Relaxed structures from a DFT study of Ag at the Σ5 (310)[001] symmetric tilt grain boundary in fcc Cu

They can include metastable forms and reference structures, such as a clean host or a free molecule. Learned potentials proposed many of the starting structures, and made any amorphous part.

A periodic cell (AgCu159), relaxed in r2SCAN with the first 24 atoms held:
160
Lattice="7.1513 5.6536 0 -7.1513 5.6536 0 0 0 23.2678" pbc="T T T"
Cu 0.894 0.896 0
Cu -4.469 4.713 0
Cu -0.894 4.713 0
Cu 2.682 4.714 0
Cu -2.682 6.549 0
Cu 0.894 6.549 0
Cu 4.47 6.549 0
Cu -0.894 10.367 0
Cu -2.681 3.13 1.147
Cu 0.894 3.131 1.147
Cu -2.682 8.784 1.147
Cu 0.894 8.784 1.147
Cu -0.894 1.404 1.563
Cu -4.469 7.059 1.563
Cu -0.894 7.058 1.563
Cu 2.682 7.058 1.563
Cu -0.894 1.404 21.704
Cu -4.469 7.059 21.704
Cu -0.894 7.058 21.704
Cu 2.682 7.058 21.704
Cu -2.681 3.13 22.12
Cu 0.894 3.131 22.12
Cu -2.682 8.784 22.12
Cu 0.894 8.784 22.12
Cu -6.257 5.356 2.094
Cu -2.681 5.357 2.093
Cu 0.894 5.357 2.093
Cu 4.469 5.356 2.094
Cu -4.47 3.697 2.698
Cu -0.893 3.699 2.693
Cu 2.683 3.697 2.699
Cu -0.894 9.351 2.7
Cu 0.897 1.955 3.278
Cu -2.679 7.608 3.285
Cu 0.892 7.609 3.285
Cu 4.467 7.609 3.279
Cu -4.464 5.932 3.817
Cu -0.893 5.931 3.823
Cu 2.678 5.932 3.818
Cu 6.258 5.933 3.817
Cu -2.679 4.239 4.377
Cu 0.893 4.239 4.378
Cu 4.47 4.242 4.38
Cu 0.895 9.896 4.379
Cu -0.892 2.545 4.946
Cu 2.687 2.542 4.958
Cu -0.892 8.197 4.963
Cu 2.681 8.195 4.958
Cu 0.902 0.846 5.511
Cu -2.676 6.492 5.528
Cu 0.89 6.491 5.529
Cu 4.464 6.5 5.512
Cu -4.458 4.807 6.071
Cu -0.891 4.798 6.087
Cu 2.675 4.807 6.071
Cu -0.891 10.468 6.073
Cu -2.68 3.105 6.642
Cu 0.896 3.106 6.642
Cu -2.68 8.762 6.64
Cu 0.896 8.762 6.64
Cu -0.891 1.433 7.19
Cu -4.457 7.062 7.221
Cu -0.891 7.051 7.224
Cu 2.675 7.062 7.221
Cu -6.236 5.385 7.75
Cu 4.455 5.385 7.75
Cu -2.673 5.359 7.798
Cu 0.891 5.359 7.798
Cu -4.456 3.693 8.312
Cu -0.89 3.684 8.349
Cu 2.676 3.693 8.313
Cu -0.89 9.34 8.305
Cu 0.918 1.963 8.917
Cu -2.666 7.597 8.898
Cu 0.885 7.597 8.898
Cu 4.453 7.617 8.917
Cu 6.261 5.975 9.374
Cu -0.89 5.928 9.534
Cu -4.453 5.955 9.525
Cu 2.673 5.955 9.524
Cu 4.457 4.247 9.957
Cu 0.915 9.9 9.956
Cu -2.696 4.235 10.085
Cu 0.916 4.235 10.085
Cu -0.89 2.489 10.482
Cu 2.737 2.541 10.477
Cu -0.89 8.154 10.474
Cu 2.635 8.193 10.477
Cu 1.02 1.09 11.628
Cu -0.889 4.727 11.632
Cu -4.528 4.763 11.632
Cu 2.75 4.764 11.632
Cu -2.679 6.566 11.633
Cu 0.9 6.565 11.634
Cu 4.353 6.743 11.628
Ag -0.888 10.548 11.633
Cu -0.888 2.487 12.785
Cu 2.736 2.539 12.79
Cu -0.888 8.154 12.793
Cu 2.638 8.193 12.79
Cu -2.695 4.234 13.178
Cu 0.917 4.233 13.178
Cu 4.457 4.245 13.308
Cu 0.917 9.899 13.309
Cu -0.889 5.926 13.731
Cu -4.453 5.953 13.742
Cu 2.673 5.953 13.742
Cu 6.261 5.973 13.894
Cu 0.919 1.962 14.349
Cu 4.454 7.616 14.349
Cu -2.664 7.596 14.367
Cu 0.887 7.597 14.367
Cu -0.89 3.683 14.918
Cu -4.456 3.691 14.954
Cu 2.676 3.692 14.954
Cu -0.89 9.339 14.961
Cu -6.235 5.383 15.516
Cu -2.672 5.358 15.467
Cu 0.892 5.358 15.467
Cu 4.455 5.383 15.516
Cu -4.456 7.061 16.045
Cu -0.89 7.05 16.041
Cu 2.676 7.061 16.045
Cu -0.89 1.432 16.077
Cu -2.678 3.105 16.624
Cu 0.897 3.105 16.624
Cu -2.679 8.761 16.626
Cu 0.898 8.761 16.626
Cu -4.458 4.806 17.196
Cu -0.892 4.798 17.18
Cu 2.675 4.806 17.196
Cu -0.892 10.467 17.194
Cu -2.674 6.491 17.737
Cu 0.892 6.49 17.737
Cu 0.903 0.845 17.754
Cu 4.466 6.499 17.754
Cu -0.892 2.545 18.321
Cu 2.686 2.541 18.308
Cu -0.892 8.195 18.304
Cu 2.681 8.195 18.309
Cu -2.678 4.239 18.89
Cu 0.893 4.239 18.889
Cu 4.471 4.242 18.887
Cu 0.896 9.896 18.887
Cu -4.464 5.932 19.45
Cu -0.893 5.93 19.444
Cu 2.678 5.932 19.45
Cu 6.258 5.933 19.45
Cu 0.897 1.955 19.988
Cu -2.678 7.608 19.981
Cu 0.893 7.609 19.982
Cu 4.468 7.609 19.988
Cu -4.47 3.697 20.569
Cu -0.894 3.699 20.575
Cu 2.683 3.697 20.569
Cu -0.894 9.35 20.567
Cu -6.256 5.357 21.173
Cu -2.68 5.358 21.173
Cu 0.895 5.358 21.173
Cu 4.47 5.357 21.173

A periodic cell (Cu160), relaxed in r2SCAN with the first 24 atoms held:
160
Lattice="7.1513 5.6536 0 -7.1513 5.6536 0 0 0 23.2678" pbc="T T T"
Cu 0.894 0.896 0
Cu -4.469 4.713 0
Cu -0.894 4.713 0
Cu 2.682 4.714 0
Cu -2.682 6.549 0
Cu 0.894 6.549 0
Cu 4.47 6.549 0
Cu -0.894 10.367 0
Cu -2.681 3.13 1.147
Cu 0.894 3.131 1.147
Cu -2.682 8.784 1.147
Cu 0.894 8.784 1.147
Cu -0.894 1.404 1.563
Cu -4.469 7.059 1.563
Cu -0.894 7.058 1.563
Cu 2.682 7.058 1.563
Cu -0.894 1.404 21.704
Cu -4.469 7.059 21.704
Cu -0.894 7.058 21.704
Cu 2.682 7.058 21.704
Cu -2.681 3.13 22.12
Cu 0.894 3.131 22.12
Cu -2.682 8.784 22.12
Cu 0.894 8.784 22.12
Cu -6.257 5.358 2.099
Cu -2.681 5.358 2.1
Cu 0.894 5.358 2.1
Cu 4.47 5.358 2.1
Cu -4.469 3.698 2.706
Cu -0.893 3.698 2.706
Cu 2.682 3.698 2.706
Cu -0.893 9.351 2.706
Cu 0.894 1.958 3.29
Cu -2.681 7.612 3.291
Cu 0.894 7.612 3.291
Cu 4.47 7.612 3.291
Cu -4.469 5.936 3.829
Cu -0.893 5.936 3.829
Cu 2.683 5.936 3.829
Cu 6.259 5.936 3.829
Cu -2.681 4.245 4.391
Cu 0.895 4.245 4.392
Cu 4.471 4.245 4.392
Cu 0.895 9.899 4.391
Cu -0.891 2.547 4.973
Cu 2.684 2.547 4.973
Cu -0.892 8.201 4.973
Cu 2.684 8.201 4.973
Cu 0.895 0.848 5.539
Cu -2.68 6.502 5.539
Cu 0.896 6.502 5.539
Cu 4.471 6.502 5.539
Cu -4.467 4.815 6.093
Cu -0.891 4.815 6.093
Cu 2.685 4.815 6.094
Cu -0.891 10.469 6.094
Cu -2.679 3.116 6.66
Cu 0.896 3.116 6.66
Cu -2.679 8.77 6.66
Cu 0.896 8.77 6.66
Cu -0.89 1.419 7.241
Cu -4.467 7.072 7.24
Cu -0.89 7.072 7.241
Cu 2.685 7.072 7.241
Cu -6.255 5.381 7.804
Cu -2.678 5.381 7.802
Cu 0.898 5.381 7.804
Cu 4.473 5.382 7.803
Cu -4.466 3.705 8.342
Cu -0.889 3.705 8.342
Cu 2.686 3.705 8.342
Cu -0.89 9.359 8.342
Cu 0.898 1.966 8.927
Cu -2.678 7.619 8.925
Cu 0.898 7.62 8.927
Cu 4.474 7.62 8.927
Cu -4.466 5.959 9.531
Cu -0.889 5.959 9.531
Cu 2.686 5.96 9.534
Cu 6.262 5.96 9.534
Cu -2.677 4.26 10.068
Cu 0.899 4.259 10.069
Cu 4.474 4.259 10.065
Cu 0.897 9.912 10.068
Cu -0.889 2.535 10.486
Cu 2.687 2.531 10.487
Cu -0.891 8.184 10.486
Cu 2.687 8.188 10.487
Cu 0.894 0.953 11.633
Cu -4.465 4.773 11.632
Cu -0.888 4.774 11.632
Cu 2.689 4.768 11.632
Cu -2.678 6.607 11.633
Cu 0.902 6.607 11.632
Cu 4.474 6.608 11.632
Cu -0.891 10.421 11.632
Cu -0.889 2.536 12.781
Cu 2.688 2.531 12.781
Cu -0.889 8.185 12.781
Cu 2.687 8.189 12.781
Cu -2.676 4.261 13.196
Cu 0.9 4.259 13.195
Cu 4.475 4.258 13.198
Cu 0.899 9.913 13.196
Cu -4.466 5.958 13.735
Cu -0.889 5.958 13.735
Cu 2.686 5.96 13.732
Cu 6.262 5.96 13.732
Cu 0.899 1.967 14.338
Cu -2.676 7.619 14.34
Cu 0.9 7.62 14.338
Cu 4.475 7.621 14.338
Cu -4.466 3.706 14.925
Cu -0.889 3.706 14.925
Cu 2.686 3.706 14.924
Cu -0.89 9.359 14.924
Cu -6.254 5.382 15.461
Cu -2.677 5.381 15.463
Cu 0.899 5.382 15.461
Cu 4.474 5.382 15.462
Cu -0.89 1.419 16.024
Cu -4.466 7.072 16.025
Cu -0.89 7.072 16.025
Cu 2.686 7.072 16.025
Cu -2.678 3.117 16.606
Cu 0.898 3.117 16.606
Cu -2.678 8.771 16.606
Cu 0.897 8.771 16.606
Cu -4.467 4.816 17.174
Cu -0.891 4.816 17.174
Cu 2.684 4.816 17.173
Cu -0.892 10.47 17.173
Cu 0.897 0.848 17.726
Cu -2.679 6.502 17.727
Cu 0.897 6.502 17.726
Cu 4.473 6.502 17.726
Cu -0.892 2.547 18.294
Cu 2.684 2.547 18.294
Cu -0.892 8.201 18.294
Cu 2.684 8.201 18.294
Cu -2.68 4.246 18.875
Cu 0.896 4.246 18.875
Cu 4.471 4.246 18.875
Cu 0.895 9.899 18.875
Cu -4.468 5.936 19.438
Cu -0.893 5.936 19.438
Cu 2.683 5.936 19.438
Cu 6.259 5.936 19.438
Cu 0.895 1.958 19.976
Cu -2.68 7.612 19.976
Cu 0.895 7.612 19.976
Cu 4.471 7.612 19.976
Cu -4.469 3.697 20.562
Cu -0.894 3.697 20.561
Cu 2.682 3.698 20.561
Cu -0.894 9.351 20.562
Cu -6.256 5.359 21.167
Cu -2.681 5.358 21.167
Cu 0.895 5.359 21.166
Cu 4.471 5.358 21.166

A slab (AgCu159), relaxed in r2SCAN with the first 24 atoms held:
160
Lattice="7.1513 5.6536 0 -7.1513 5.6536 0 0 0 35.08" pbc="T T F"
Cu -0.896 1.426 16.55
Cu -4.472 7.081 16.55
Cu -0.896 7.08 16.55
Cu 2.679 7.08 16.55
Cu -2.684 3.153 16.962
Cu 0.891 3.153 16.962
Cu -2.684 8.807 16.962
Cu 0.891 8.807 16.962
Cu 0.891 0.918 18.105
Cu -4.472 4.739 18.09
Cu -0.896 4.739 18.09
Cu 2.679 4.74 18.09
Cu -2.684 6.572 18.105
Cu 0.891 6.572 18.105
Cu 4.467 6.572 18.105
Cu -0.896 10.393 18.09
Cu -2.684 3.146 19.253
Cu 0.891 3.147 19.253
Cu -2.684 8.8 19.253
Cu 0.891 8.8 19.253
Cu -0.896 1.416 19.671
Cu -4.472 7.071 19.671
Cu -0.896 7.07 19.671
Cu 2.679 7.07 19.671
Cu -4.465 4.873 6.498
Cu -0.889 4.873 6.497
Cu 2.686 4.873 6.498
Cu -0.889 10.526 6.498
Cu 0.899 0.873 7.001
Cu -2.677 6.526 7.001
Cu 0.899 6.526 7.001
Cu 4.474 6.526 7.001
Cu -0.889 2.559 7.477
Cu 2.686 2.559 7.477
Cu -0.889 8.213 7.477
Cu 2.686 8.213 7.477
Cu -2.677 4.226 8.012
Cu 0.899 4.226 8.012
Cu 4.474 4.226 8.013
Cu 0.899 9.879 8.012
Cu -4.466 5.98 8.636
Cu -0.89 5.98 8.636
Cu 2.686 5.98 8.636
Cu 6.261 5.98 8.636
Cu 0.897 2.027 9.193
Cu -2.678 7.68 9.193
Cu 0.897 7.68 9.193
Cu 4.473 7.68 9.193
Cu -4.467 3.709 9.751
Cu -0.891 3.709 9.751
Cu 2.684 3.709 9.751
Cu -0.891 9.362 9.751
Cu -6.255 5.392 10.312
Cu -2.679 5.392 10.312
Cu 0.896 5.392 10.312
Cu 4.472 5.392 10.312
Cu -0.891 1.435 10.884
Cu -4.467 7.089 10.884
Cu -0.891 7.089 10.884
Cu 2.684 7.089 10.884
Cu -2.68 3.132 11.454
Cu 0.896 3.132 11.454
Cu -2.68 8.785 11.454
Cu 0.896 8.785 11.454
Cu -4.468 4.826 12.018
Cu -0.892 4.826 12.018
Cu 2.684 4.826 12.018
Cu -0.892 10.48 12.018
Cu 0.895 0.862 12.579
Cu -2.68 6.515 12.579
Cu 0.895 6.515 12.579
Cu 4.471 6.515 12.579
Cu -0.893 2.561 13.145
Cu 2.683 2.561 13.145
Cu -0.893 8.215 13.145
Cu 2.683 8.215 13.145
Cu -2.682 4.26 13.719
Cu 0.893 4.26 13.719
Cu 4.469 4.26 13.718
Cu 0.893 9.914 13.718
Cu -4.471 5.954 14.285
Cu -0.895 5.954 14.285
Cu 2.68 5.954 14.285
Cu 6.256 5.954 14.285
Cu 0.892 1.977 14.825
Cu -2.683 7.63 14.825
Cu 0.892 7.63 14.825
Cu 4.468 7.63 14.825
Cu -4.472 3.718 15.404
Cu -0.896 3.717 15.404
Cu 2.68 3.718 15.404
Cu -0.896 9.371 15.403
Cu -6.259 5.379 16.005
Cu -2.684 5.379 16.006
Cu 0.892 5.379 16.006
Cu 4.468 5.379 16.005
Cu -6.261 5.373 20.201
Cu -2.685 5.373 20.199
Cu 0.891 5.373 20.199
Cu 4.467 5.373 20.2
Cu -4.473 3.713 20.801
Cu -0.897 3.713 20.802
Cu 2.68 3.713 20.802
Cu -0.896 9.367 20.8
Cu 0.892 1.97 21.393
Cu -2.683 7.624 21.391
Cu 0.893 7.624 21.391
Cu 4.468 7.623 21.393
Cu -4.47 5.945 21.931
Cu -0.894 5.944 21.93
Cu 2.682 5.945 21.931
Cu 6.257 5.944 21.935
Cu -2.682 4.255 22.488
Cu 0.894 4.255 22.488
Cu 4.471 4.255 22.49
Cu 0.893 9.909 22.49
Cu -0.894 2.559 23.066
Cu 2.684 2.561 23.066
Cu -0.894 8.215 23.064
Cu 2.68 8.215 23.066
Cu 0.895 0.859 23.637
Cu -2.681 6.515 23.633
Cu 0.892 6.515 23.633
Cu 4.468 6.513 23.637
Cu -4.47 4.823 24.194
Cu -0.895 4.822 24.193
Cu 2.681 4.823 24.194
Cu -0.894 10.473 24.205
Cu -2.682 3.125 24.761
Cu 0.893 3.125 24.761
Cu -2.677 8.784 24.767
Cu 0.888 8.784 24.767
Cu -0.894 1.439 25.332
Cu -4.465 7.097 25.33
Cu -0.894 7.1 25.33
Cu 2.677 7.097 25.33
Cu -6.255 5.414 25.891
Cu -2.678 5.413 25.886
Cu 0.89 5.413 25.886
Cu 4.468 5.414 25.891
Cu -4.464 3.713 26.438
Cu -0.892 3.702 26.438
Cu 2.679 3.713 26.438
Cu -0.892 9.363 26.48
Cu 0.902 1.954 27.07
Cu -2.669 7.624 27.062
Cu 0.886 7.624 27.061
Cu 4.467 7.607 27.07
Cu -0.892 5.918 27.587
Cu 6.259 5.949 27.607
Cu -4.444 5.958 27.6
Cu 2.66 5.958 27.6
Cu -2.683 4.25 28.078
Cu 0.9 4.25 28.078
Cu 4.433 4.299 28.079
Cu 0.936 9.953 28.079
Cu -0.891 2.604 28.58
Cu 2.693 2.604 28.583
Cu 2.675 8.258 28.583
Ag -0.892 8.245 28.898

A slab (AgCu160), relaxed in r2SCAN with the first 24 atoms held:
161
Lattice="7.1513 5.6536 0 -7.1513 5.6536 0 0 0 35.08" pbc="T T F"
Cu -0.896 1.426 16.55
Cu -4.472 7.081 16.55
Cu -0.896 7.08 16.55
Cu 2.679 7.08 16.55
Cu -2.684 3.153 16.962
Cu 0.891 3.153 16.962
Cu -2.684 8.807 16.962
Cu 0.891 8.807 16.962
Cu 0.891 0.918 18.105
Cu -4.472 4.739 18.09
Cu -0.896 4.739 18.09
Cu 2.679 4.74 18.09
Cu -2.684 6.572 18.105
Cu 0.891 6.572 18.105
Cu 4.467 6.572 18.105
Cu -0.896 10.393 18.09
Cu -2.684 3.146 19.253
Cu 0.891 3.147 19.253
Cu -2.684 8.8 19.253
Cu 0.891 8.8 19.253
Cu -0.896 1.416 19.671
Cu -4.472 7.071 19.671
Cu -0.896 7.07 19.671
Cu 2.679 7.07 19.671
Cu -4.465 4.873 6.498
Cu -0.889 4.874 6.497
Cu 2.686 4.873 6.497
Cu -0.889 10.526 6.497
Cu 0.899 0.872 7.001
Cu -2.677 6.527 7.001
Cu 0.899 6.526 7.001
Cu 4.474 6.526 7.001
Cu -0.889 2.559 7.477
Cu 2.686 2.559 7.477
Cu -0.889 8.213 7.478
Cu 2.686 8.213 7.478
Cu -2.677 4.226 8.012
Cu 0.899 4.226 8.012
Cu 4.474 4.225 8.012
Cu 0.899 9.879 8.013
Cu -4.466 5.981 8.636
Cu -0.89 5.981 8.636
Cu 2.686 5.98 8.636
Cu 6.261 5.98 8.636
Cu 0.897 2.027 9.193
Cu -2.678 7.681 9.194
Cu 0.897 7.68 9.194
Cu 4.473 7.68 9.193
Cu -4.467 3.709 9.75
Cu -0.891 3.709 9.75
Cu 2.684 3.709 9.75
Cu -0.891 9.363 9.75
Cu -6.255 5.392 10.313
Cu -2.679 5.392 10.312
Cu 0.897 5.392 10.312
Cu 4.472 5.392 10.312
Cu -0.891 1.435 10.884
Cu -4.467 7.089 10.885
Cu -0.892 7.089 10.884
Cu 2.685 7.089 10.884
Cu -2.68 3.132 11.454
Cu 0.896 3.132 11.454
Cu -2.68 8.786 11.454
Cu 0.896 8.785 11.454
Cu -4.467 4.826 12.018
Cu -0.892 4.827 12.017
Cu 2.684 4.827 12.017
Cu -0.892 10.48 12.018
Cu 0.895 0.862 12.579
Cu -2.68 6.516 12.578
Cu 0.895 6.515 12.578
Cu 4.471 6.515 12.578
Cu -0.893 2.562 13.146
Cu 2.683 2.562 13.146
Cu -0.893 8.215 13.145
Cu 2.683 8.216 13.145
Cu -2.682 4.261 13.719
Cu 0.893 4.261 13.719
Cu 4.469 4.261 13.719
Cu 0.893 9.914 13.718
Cu -4.471 5.954 14.285
Cu -0.895 5.954 14.284
Cu 2.68 5.954 14.284
Cu 6.256 5.954 14.284
Cu 0.892 1.977 14.825
Cu -2.683 7.63 14.825
Cu 0.892 7.63 14.823
Cu 4.468 7.63 14.824
Cu -4.472 3.717 15.404
Cu -0.896 3.718 15.405
Cu 2.679 3.718 15.405
Cu -0.896 9.371 15.403
Cu -6.259 5.379 16.005
Cu -2.684 5.379 16.006
Cu 0.893 5.379 16.006
Cu 4.468 5.379 16.006
Cu -6.26 5.373 20.201
Cu -2.685 5.372 20.2
Cu 0.891 5.373 20.202
Cu 4.467 5.373 20.2
Cu -4.473 3.712 20.803
Cu -0.896 3.712 20.802
Cu 2.679 3.712 20.802
Cu -0.896 9.366 20.802
Cu 0.892 1.97 21.388
Cu -2.683 7.623 21.392
Cu 0.892 7.623 21.394
Cu 4.467 7.623 21.393
Cu -4.469 5.945 21.932
Cu -0.895 5.945 21.93
Cu 2.681 5.945 21.93
Cu 6.256 5.944 21.931
Cu -2.682 4.255 22.486
Cu 0.894 4.253 22.492
Cu 4.469 4.254 22.486
Cu 0.894 9.909 22.49
Cu -0.893 2.559 23.066
Cu 2.681 2.56 23.066
Cu -0.892 8.212 23.067
Cu 2.68 8.212 23.068
Cu 0.894 0.861 23.629
Cu -2.682 6.514 23.635
Cu 0.893 6.51 23.64
Cu 4.469 6.513 23.637
Cu -4.469 4.822 24.194
Cu -0.896 4.823 24.193
Cu 2.682 4.823 24.192
Cu -0.896 10.475 24.193
Cu -2.683 3.126 24.758
Cu 0.894 3.126 24.768
Cu -2.681 8.78 24.758
Cu 0.893 8.779 24.765
Cu -0.894 1.439 25.334
Cu -4.469 7.093 25.334
Cu -0.891 7.09 25.332
Cu 2.678 7.09 25.331
Cu -6.257 5.407 25.88
Cu -2.685 5.412 25.891
Cu 0.893 5.406 25.902
Cu 4.473 5.412 25.892
Cu -4.474 3.712 26.44
Cu -0.898 3.718 26.442
Cu 2.689 3.718 26.442
Cu -0.887 9.365 26.441
Cu 0.896 1.99 27.038
Cu -2.673 7.619 27.054
Cu 0.896 7.615 27.07
Cu 4.465 7.618 27.054
Cu -4.436 5.937 27.619
Cu -0.896 5.945 27.609
Cu 2.686 5.945 27.609
Cu 6.228 5.937 27.619
Cu -2.675 4.253 28.082
Cu 0.896 4.261 28.1
Cu 4.468 4.253 28.082
Cu 0.896 9.9 28.11
Cu -0.918 2.609 28.604
Cu 2.71 2.61 28.605
Cu -0.9 8.257 28.585
Cu 2.691 8.257 28.584
Ag 0.896 0.891 29.425

A slab (AgCu159), relaxed in r2SCAN with the first 24 atoms held:
160
Lattice="7.1513 5.6536 0 -7.1513 5.6536 0 0 0 35.08" pbc="T T F"
Cu -0.896 1.426 16.55
Cu -4.472 7.081 16.55
Cu -0.896 7.08 16.55
Cu 2.679 7.08 16.55
Cu -2.684 3.153 16.962
Cu 0.891 3.153 16.962
Cu -2.684 8.807 16.962
Cu 0.891 8.807 16.962
Cu 0.891 0.918 18.105
Cu -4.472 4.739 18.09
Cu -0.896 4.739 18.09
Cu 2.679 4.74 18.09
Cu -2.684 6.572 18.105
Cu 0.891 6.572 18.105
Cu 4.467 6.572 18.105
Cu -0.896 10.393 18.09
Cu -2.684 3.146 19.253
Cu 0.891 3.147 19.253
Cu -2.684 8.8 19.253
Cu 0.891 8.8 19.253
Cu -0.896 1.416 19.671
Cu -4.472 7.071 19.671
Cu -0.896 7.07 19.671
Cu 2.679 7.07 19.671
Cu -4.544 4.793 6.473
Cu -0.81 4.792 6.473
Cu 2.67 4.891 6.497
Cu -0.872 10.544 6.497
Ag -2.677 6.62 6.668
Cu 0.912 0.874 6.999
Cu 0.886 6.528 7
Cu 4.475 6.53 7.001
Cu -0.875 2.542 7.487
Cu 2.631 2.611 7.5
Cu 2.672 8.196 7.487
Cu -0.834 8.265 7.5
Cu -2.677 4.219 7.972
Cu 4.475 4.232 8.002
Cu 0.897 4.243 8.052
Cu 0.9 9.896 8.051
Cu -4.449 5.981 8.609
Cu -0.907 5.981 8.608
Cu 2.687 5.98 8.643
Cu 6.261 5.98 8.643
Cu 0.897 2.022 9.206
Cu -2.679 7.684 9.173
Cu 0.897 7.675 9.206
Cu 4.473 7.684 9.192
Cu -4.457 3.714 9.748
Cu -0.901 3.714 9.749
Cu 2.689 3.714 9.765
Cu -0.896 9.367 9.765
Cu -6.247 5.396 10.318
Cu -2.68 5.393 10.298
Cu 0.889 5.397 10.318
Cu 4.472 5.397 10.316
Cu -0.894 1.439 10.888
Cu -4.459 7.088 10.876
Cu -0.9 7.088 10.875
Cu 2.686 7.093 10.887
Cu -2.68 3.134 11.457
Cu 0.894 3.135 11.455
Cu -2.68 8.786 11.454
Cu 0.897 8.788 11.455
Cu -4.464 4.828 12.019
Cu -0.896 4.827 12.019
Cu 2.682 4.831 12.021
Cu -0.891 10.484 12.022
Cu 0.898 0.865 12.578
Cu -2.68 6.514 12.577
Cu 0.892 6.518 12.577
Cu 4.471 6.517 12.582
Cu -0.893 2.563 13.147
Cu 2.683 2.562 13.142
Cu -0.894 8.216 13.142
Cu 2.682 8.216 13.147
Cu -2.682 4.261 13.721
Cu 0.893 4.262 13.719
Cu 4.469 4.262 13.718
Cu 0.894 9.916 13.719
Cu -4.471 5.955 14.285
Cu -0.896 5.955 14.285
Cu 2.679 5.955 14.286
Cu 6.257 5.955 14.286
Cu 0.893 1.978 14.824
Cu -2.683 7.631 14.824
Cu 0.891 7.631 14.824
Cu 4.468 7.631 14.826
Cu -4.472 3.718 15.405
Cu -0.896 3.718 15.405
Cu 2.68 3.718 15.403
Cu -0.896 9.371 15.402
Cu -6.259 5.379 16.006
Cu -2.684 5.38 16.007
Cu 0.892 5.379 16.006
Cu 4.468 5.379 16.005
Cu -6.26 5.373 20.199
Cu -2.685 5.373 20.199
Cu 0.891 5.373 20.199
Cu 4.467 5.373 20.199
Cu -4.472 3.713 20.801
Cu -0.897 3.713 20.801
Cu 2.679 3.713 20.801
Cu -0.896 9.367 20.801
Cu 0.892 1.97 21.392
Cu -2.683 7.623 21.392
Cu 0.892 7.623 21.393
Cu 4.468 7.623 21.392
Cu -4.47 5.945 21.931
Cu -0.894 5.945 21.931
Cu 2.682 5.945 21.931
Cu 6.257 5.944 21.931
Cu -2.682 4.256 22.487
Cu 0.894 4.256 22.487
Cu 4.47 4.255 22.487
Cu 0.894 9.909 22.487
Cu -0.894 2.56 23.066
Cu 2.682 2.56 23.066
Cu -0.894 8.214 23.066
Cu 2.682 8.214 23.066
Cu 0.894 0.86 23.636
Cu -2.682 6.513 23.636
Cu 0.894 6.513 23.636
Cu 4.469 6.513 23.636
Cu -4.47 4.822 24.195
Cu -0.894 4.822 24.195
Cu 2.681 4.822 24.195
Cu -0.894 10.476 24.195
Cu -2.682 3.127 24.761
Cu 0.894 3.127 24.761
Cu -2.682 8.78 24.761
Cu 0.894 8.781 24.761
Cu -0.893 1.441 25.331
Cu -4.469 7.095 25.331
Cu -0.893 7.095 25.331
Cu 2.682 7.095 25.331
Cu -6.257 5.412 25.891
Cu -2.681 5.412 25.891
Cu 0.895 5.412 25.891
Cu 4.47 5.412 25.891
Cu -4.468 3.712 26.441
Cu -0.892 3.712 26.441
Cu 2.684 3.712 26.441
Cu -0.892 9.366 26.441
Cu 0.897 1.958 27.066
Cu -2.679 7.611 27.066
Cu 0.897 7.611 27.066
Cu 4.472 7.611 27.066
Cu -4.468 5.944 27.605
Cu -0.892 5.944 27.605
Cu 2.684 5.944 27.605
Cu 6.259 5.944 27.605
Cu -2.679 4.256 28.078
Cu 0.897 4.256 28.078
Cu 4.472 4.256 28.078
Cu 0.897 9.91 28.078
Cu -0.891 2.603 28.58
Cu 2.684 2.603 28.58
Cu -0.891 8.257 28.58
Cu 2.684 8.257 28.58
